Relaxed structures: Cmcm HfGe2(021) on Pnnm RuSb2(010)

3 cells of HfGe2(021) on 5 of RuSb2(010), with [11-2] along [10-2]; the film is strained by +3.0% and −2.2% in the plane and +0.0% along its normal. The learned potential PET-MAD placed the film on the substrate, for up to three pairs of terminations. DFT then relaxed up to 6 Å on each side of the interface, with the rest of the substrate held and the rest of the film rigid, and the same atoms of each slab alone.

The interface (48 Ge, 24 Hf, 35 Ru and 70 Sb atoms), relaxed in r2SCAN+rVV10:
177
Lattice="-6.4025 5.9599 0 -9.6037 -5.9599 0 0 0 50.4" pbc="T T F"
Sb -11.205 -1.86 7.168
Sb -8.004 -1.86 7.168
Sb -4.803 -1.86 7.168
Sb -8.004 4.1 7.168
Sb -4.803 4.1 7.168
Ru -12.804 -0.085 8.306
Ru -9.602 -0.085 8.306
Ru -6.401 -0.085 8.306
Ru -3.2 -0.085 8.306
Ru -6.401 5.875 8.306
Sb -11.202 -4.083 9.082
Sb -8 -4.083 9.082
Sb -11.202 1.877 9.082
Sb -8 1.877 9.082
Sb -4.799 1.877 9.082
Sb -12.807 -1.098 10.61
Sb -9.605 -1.098 10.61
Sb -6.404 -1.098 10.61
Sb -3.203 -1.098 10.61
Sb -6.404 4.862 10.61
Ru -11.207 -2.99 11.524
Ru -8.006 -2.99 11.524
Ru -11.207 2.97 11.524
Ru -8.006 2.97 11.524
Ru -4.805 2.97 11.524
Sb -9.604 -4.875 12.476
Sb -12.805 1.085 12.476
Sb -9.604 1.085 12.476
Sb -6.403 1.085 12.476
Sb -3.201 1.085 12.476
Sb -11.204 -1.895 13.929
Sb -8.003 -1.895 13.929
Sb -4.802 -1.895 13.929
Sb -8.003 4.065 13.929
Sb -4.802 4.065 13.929
Ru -12.805 0 14.877
Ru -9.604 0 14.877
Ru -6.403 0 14.877
Ru -3.201 0 14.877
Ru 0 0 14.877
Sb -11.204 -4.065 15.825
Sb -8.003 -4.065 15.825
Sb -11.204 1.895 15.825
Sb -8.003 1.895 15.825
Sb -4.802 1.895 15.825
Sb -12.805 -1.085 17.277
Sb -9.604 -1.085 17.277
Sb -6.403 -1.085 17.277
Sb -3.201 -1.085 17.277
Sb -6.402 4.875 17.277
Ru -11.204 -2.98 18.225
Ru -8.003 -2.98 18.225
Ru -4.802 -2.98 18.225
Ru -8.003 2.98 18.225
Ru -4.802 2.98 18.225
Sb -9.604 -4.875 19.173
Sb -12.805 1.085 19.173
Sb -9.604 1.085 19.173
Sb -6.403 1.085 19.173
Sb -3.201 1.085 19.173
Sb -11.204 -1.895 20.625
Sb -8.003 -1.895 20.625
Sb -4.802 -1.895 20.625
Sb -8.003 4.065 20.625
Sb -4.802 4.065 20.625
Ru -12.805 0 21.573
Ru -9.604 0 21.573
Ru -6.403 0 21.573
Ru -3.201 0 21.573
Ru 0 0 21.573
Sb -11.204 -4.065 22.521
Sb -8.003 -4.065 22.521
Sb -11.204 1.895 22.521
Sb -8.003 1.895 22.521
Sb -4.802 1.895 22.521
Sb -12.805 -1.085 23.973
Sb -9.604 -1.085 23.973
Sb -6.403 -1.085 23.973
Sb -3.201 -1.085 23.973
Sb -6.402 4.875 23.973
Ru -11.224 -2.995 24.94
Ru -4.805 -2.969 24.897
Ru -8.008 -2.948 24.943
Ru -7.986 2.966 24.906
Ru -4.798 2.967 24.941
Sb -9.655 1.085 25.793
Sb -6.357 1.058 25.845
Sb -9.599 -4.844 25.894
Sb -12.826 1.116 25.867
Sb -3.185 1.077 25.925
Sb -4.723 -1.957 27.307
Sb -11.306 -1.892 27.309
Sb -7.994 4.072 27.276
Sb -4.852 4.119 27.305
Sb -8.067 -1.678 27.375
Ru -9.971 0.073 28.158
Ru -9.631 -5.914 28.31
Ru -12.959 0.026 28.256
Ru -6.053 -0.021 28.275
Ru -3.057 0.011 28.388
Sb -8.002 1.634 28.815
Sb -11.321 1.919 29.302
Sb -4.748 2.013 29.277
Sb -7.979 -4.026 29.355
Sb -11.172 -3.902 29.421
Ge -7.072 -1.316 30.146
Ge -7.598 5.045 30.126
Ge -4.662 -0.631 30.303
Ge -12.726 -1.102 30.38
Ge -9.882 -0.749 30.389
Ge -7.626 2.327 31.314
Hf -9.273 -5.256 31.816
Hf -6.017 -3.21 31.883
Hf -2.878 -1.339 32.053
Hf -11.224 -2.346 32.173
Hf -4.963 1.725 32.221
Hf -8.133 -0.324 32.391
Ge -9.796 1.923 32.64
Ge -12.921 0.046 32.706
Ge -6.349 4.072 32.729
Ge -2.175 1.038 32.97
Ge -8.537 -2.983 33.062
Ge -5.377 -0.917 33.101
Ge -9.928 -1.104 34.143
Ge -3.468 2.901 34.076
Ge -6.689 0.974 34.165
Ge -14.972 -0.201 34.428
Ge -11.806 1.754 34.433
Ge -8.568 3.699 34.469
Hf -10.174 -3.921 35.165
Hf -6.972 -1.936 35.194
Hf -3.742 0.079 35.181
Hf -12.327 -0.842 35.433
Hf -9.121 1.131 35.466
Hf -5.887 3.158 35.474
Ge -7.454 -4.519 36.158
Ge -4.253 -2.533 36.158
Ge -1.051 -0.546 36.158
Ge -9.368 -1.677 36.551
Ge -6.167 0.309 36.551
Ge -2.966 2.296 36.551
Ge -14.022 -1.703 37.439
Ge -10.82 0.283 37.439
Ge -7.619 2.27 37.439
Ge -9.526 -4.817 37.832
Ge -6.325 -2.83 37.832
Ge -3.124 -0.844 37.832
Hf -11.082 -2.53 38.512
Hf -7.881 -0.544 38.512
Hf -4.68 1.443 38.512
Hf -13.246 0.53 38.759
Hf -10.044 2.516 38.759
Hf -6.843 4.503 38.759
Ge -8.388 -3.117 39.497
Ge -5.187 -1.13 39.497
Ge -1.986 0.857 39.497
Ge -10.26 -0.396 39.938
Ge -7.059 1.59 39.938
Ge -3.858 3.577 39.938
Ge -14.892 -0.412 40.757
Ge -11.691 1.574 40.757
Ge -8.49 3.561 40.757
Ge -10.474 -3.343 41.363
Ge -7.273 -1.357 41.363
Ge -4.072 0.63 41.363
Hf -12.132 -1.056 41.875
Hf -8.931 0.931 41.875
Hf -5.73 2.918 41.875
Hf -7.763 -4.059 42.047
Hf -4.562 -2.073 42.047
Hf -1.36 -0.086 42.047
Ge -9.229 -1.738 42.986
Ge -6.028 0.248 42.986
Ge -2.827 2.235 42.986
Ge -14.763 -0.589 43.238
Ge -11.562 1.398 43.238
Ge -8.36 3.384 43.238

The strained slab of Cmcm HfGe2(021) alone (48 Ge and 24 Hf atoms), relaxed in r2SCAN+rVV10:
72
Lattice="-6.4025 5.9599 0 -9.6037 -5.9599 0 0 0 25.6" pbc="T T F"
Ge -8.671 -2.779 6.587
Ge -5.47 -0.792 6.587
Ge -2.269 1.195 6.587
Ge -14.205 -1.618 6.82
Ge -11.004 0.369 6.821
Ge -7.804 2.355 6.82
Hf -9.276 -5.297 7.741
Hf -6.075 -3.31 7.741
Hf -2.874 -1.324 7.741
Hf -11.259 -2.315 7.906
Hf -8.058 -0.328 7.906
Hf -4.856 1.659 7.906
Ge -12.946 -0.019 8.463
Ge -9.745 1.968 8.463
Ge -6.544 3.954 8.463
Ge -8.533 -2.979 9.033
Ge -5.332 -0.992 9.033
Ge -2.131 0.994 9.033
Ge -9.929 -1.002 9.841
Ge -6.728 0.984 9.841
Ge -3.527 2.971 9.841
Ge -15.03 -0.242 10.292
Ge -11.829 1.745 10.292
Ge -8.628 3.731 10.292
Hf -10.179 -3.902 11.021
Hf -6.978 -1.916 11.021
Hf -3.777 0.071 11.021
Hf -12.328 -0.84 11.281
Hf -9.127 1.146 11.281
Hf -5.926 3.133 11.281
Ge -7.475 -4.52 11.966
Ge -4.274 -2.533 11.966
Ge -1.072 -0.546 11.966
Ge -9.389 -1.677 12.359
Ge -6.188 0.309 12.359
Ge -2.987 2.296 12.359
Ge -14.043 -1.704 13.247
Ge -10.841 0.283 13.247
Ge -7.64 2.27 13.247
Ge -9.547 -4.817 13.64
Ge -6.346 -2.83 13.64
Ge -3.145 -0.844 13.64
Hf -11.103 -2.53 14.32
Hf -7.902 -0.544 14.32
Hf -4.701 1.443 14.32
Hf -13.267 0.529 14.567
Hf -10.066 2.516 14.567
Hf -6.864 4.503 14.567
Ge -8.409 -3.117 15.305
Ge -5.208 -1.13 15.305
Ge -2.007 0.857 15.305
Ge -10.282 -0.397 15.746
Ge -7.08 1.59 15.746
Ge -3.879 3.577 15.746
Ge -14.913 -0.412 16.565
Ge -11.712 1.574 16.565
Ge -8.511 3.561 16.565
Ge -10.495 -3.344 17.172
Ge -7.294 -1.357 17.172
Ge -4.093 0.63 17.172
Hf -12.153 -1.056 17.683
Hf -8.952 0.931 17.683
Hf -5.751 2.918 17.683
Hf -7.784 -4.06 17.855
Hf -4.583 -2.073 17.855
Hf -1.381 -0.086 17.855
Ge -9.25 -1.738 18.794
Ge -6.049 0.248 18.794
Ge -2.848 2.235 18.794
Ge -14.784 -0.589 19.046
Ge -11.583 1.397 19.046
Ge -8.381 3.384 19.046
